Relaxed surfaces of Ca2Ta2O7 (Fd-3m)

Miller indices refer to the conventional cell with roughly a = 10.4 Å. A slab's termination, or an adsorbate's site, needn't be the most stable one. Unless it was free, the lattice is the bulk crystal's, which may come from another functional.

A (211) slab (20 Ca, 70 O and 20 Ta atoms), relaxed in r2SCAN:
110
Lattice="7.3769 0 0 0 18.0697 0 0 0 25.6677" pbc="T T F"
O 3.365 9.285 7.346
O 5.444 17.588 7.265
O 0.907 10.523 7.429
O 0.242 5.27 7.628
Ta 7.324 12.006 7.638
Ca 3.655 3.296 7.761
O 3.408 5.511 7.839
O 5.714 11.378 7.916
Ta 2.046 9.054 8.544
O 0.52 7.914 8.618
Ca 5.358 8.875 8.622
O 2.294 1.962 8.654
O 1.735 15.707 8.666
Ca 1.777 17.933 8.804
Ta 5.451 0.181 8.885
O 5.466 2.06 8.861
Ta 0.034 5.99 9.193
O 5.542 6.617 9.152
O 0.371 12.606 9.299
O 3.313 12.597 9.449
Ta 3.666 6.028 9.567
O 3.214 8.01 9.628
Ca 3.5 14.98 9.764
O 3.975 17.484 9.83
O 6.967 17.587 9.804
Ca 0.045 15.147 9.918
O 4.063 4.087 9.963
O 6.967 4.172 10.008
O 1.771 10.253 10.024
O 1.794 5.694 10.113
Ca 1.786 3.117 10.579
O 5.527 9.773 10.624
Ta 2.026 12.086 10.608
Ta 5.582 3.142 10.662
Ca 5.439 12.018 10.653
O 5.484 14.321 10.654
O 1.794 0.32 11.237
O 1.748 13.957 11.2
O 4.174 1.787 11.402
O 6.902 1.824 11.41
O 4.14 6.355 11.558
O 6.992 6.582 11.556
Ta 3.639 0.037 11.775
Ca 3.772 8.762 11.838
Ca 7.324 8.919 11.833
Ta 7.346 0.027 11.94
O 0.366 11.643 11.944
O 3.259 11.63 12.005
O 0.369 16.149 12.023
O 3.229 16.125 12.017
O 5.484 17.593 12.321
O 5.533 4.025 12.365
O 1.845 3.679 12.769
Ca 1.778 6.023 12.834
Ta 5.669 6.023 12.834
Ta 1.82 15.058 12.834
Ca 5.434 15.058 12.834
O 1.845 8.367 12.899
O 5.533 8.021 13.303
O 5.484 12.523 13.347
O 0.369 13.967 13.645
O 0.366 0.403 13.724
O 3.259 0.416 13.663
Ta 7.346 12.019 13.728
O 3.229 13.991 13.651
Ca 7.324 3.127 13.834
Ca 3.772 3.285 13.83
Ta 3.639 12.009 13.893
O 6.992 5.464 14.112
O 4.14 5.691 14.11
O 6.902 10.223 14.257
O 4.174 10.259 14.266
O 1.794 11.726 14.431
O 1.748 16.159 14.468
Ca 5.439 0.028 15.015
O 5.527 2.273 15.044
Ta 5.582 8.904 15.006
O 5.484 15.796 15.013
Ca 1.786 8.93 15.088
Ta 2.026 18.03 15.059
O 1.771 1.794 15.643
O 1.794 6.352 15.555
O 6.967 7.875 15.66
O 4.063 7.96 15.705
Ca 0.045 14.969 15.749
O 3.975 12.632 15.838
O 6.967 12.529 15.863
Ca 3.5 15.136 15.904
O 3.214 4.037 16.039
Ta 3.666 6.019 16.101
O 3.313 17.52 16.218
O 0.371 17.51 16.368
O 5.542 5.429 16.515
Ta 0.034 6.056 16.475
O 5.466 9.987 16.807
Ta 5.451 11.866 16.783
Ca 1.777 12.183 16.864
Ca 5.358 3.171 17.046
O 0.52 4.133 17.05
O 2.294 10.085 17.014
O 1.735 14.409 17.001
Ta 2.046 2.993 17.123
O 5.714 0.669 17.752
O 3.408 6.535 17.828
Ca 3.655 8.75 17.907
Ta 7.324 0.041 18.03
O 0.242 6.776 18.04
O 0.907 1.523 18.239
O 3.365 2.762 18.322
O 5.444 12.529 18.403

A (100) slab (16 Ca, 56 O and 16 Ta atoms), relaxed in r2SCAN:
88
Lattice="10.4326 0 0 0 10.4326 0 0 0 25.4526" pbc="T T F"
O 6.305 0.573 7.65
O 3.181 3.697 7.65
O 9.86 4.128 7.65
O 6.736 7.251 7.65
O 6.52 3.912 8.242
O 9.05 1.382 8.271
O 3.991 6.442 8.271
Ca 5.115 2.507 8.385
Ca 7.926 5.317 8.385
Ta 7.548 0.292 8.898
Ta 10.14 2.885 8.898
Ta 2.9 4.939 8.898
Ta 5.493 7.532 8.898
Ca 2.655 0.047 9.158
Ca 10.386 7.777 9.158
O 1.304 3.912 9.618
O 6.52 9.128 9.618
O 0.772 1.264 9.859
O 1.837 6.56 9.859
O 3.872 8.596 9.859
O 9.168 9.661 9.859
O 3.913 1.304 10.139
O 9.128 6.52 10.139
O 6.99 1.361 10.308
O 9.071 3.442 10.308
O 3.969 4.382 10.308
O 6.051 6.463 10.308
O 1.304 9.128 10.542
Ta 10.373 0.06 11.137
O 6.52 3.912 11.069
Ta 2.668 7.765 11.137
Ca 5.266 0.004 11.418
Ca 2.612 2.658 11.418
Ca 10.428 5.167 11.418
Ca 7.775 7.82 11.418
Ta 7.773 2.66 11.691
Ta 5.268 5.164 11.691
O 9.165 1.267 12.05
O 3.876 6.557 12.05
O 1.348 0.72 12.479
O 1.26 7.104 12.479
O 9.713 9.084 12.479
O 3.328 9.173 12.479
O 1.304 3.912 12.726
O 6.52 9.128 12.726
O 6.565 1.888 12.974
O 8.544 3.868 12.974
O 4.496 3.956 12.974
O 6.476 5.936 12.974
O 3.949 1.341 13.403
O 9.092 6.484 13.403
Ta 0.052 7.876 13.761
Ta 2.556 10.381 13.761
Ca 0.05 2.604 14.035
Ca 2.558 5.22 14.035
Ca 5.212 7.874 14.035
Ca 7.829 10.383 14.035
Ta 5.156 2.548 14.315
Ta 7.884 5.276 14.315
O 1.304 9.128 14.383
O 6.52 3.912 14.911
O 1.774 1.247 15.145
O 0.834 6.577 15.145
O 9.186 8.659 15.145
O 3.855 9.598 15.145
O 9.129 1.304 15.313
O 3.912 6.521 15.313
O 5.988 1.344 15.594
O 3.952 3.38 15.594
O 9.089 4.445 15.594
O 7.053 6.48 15.594
O 1.304 3.912 15.835
O 6.52 9.128 15.835
Ca 7.871 2.561 16.294
Ca 5.169 5.263 16.294
Ta 2.331 2.316 16.555
Ta 0.277 5.509 16.555
Ta 8.117 8.101 16.555
Ta 4.924 10.156 16.555
Ca 10.331 0.101 17.067
Ca 2.709 7.723 17.067
O 3.834 1.226 17.181
O 9.207 6.599 17.181
O 1.304 9.128 17.211
O 1.089 2.035 17.802
O 1.52 5.789 17.802
O 4.643 8.913 17.802
O 8.397 9.344 17.802
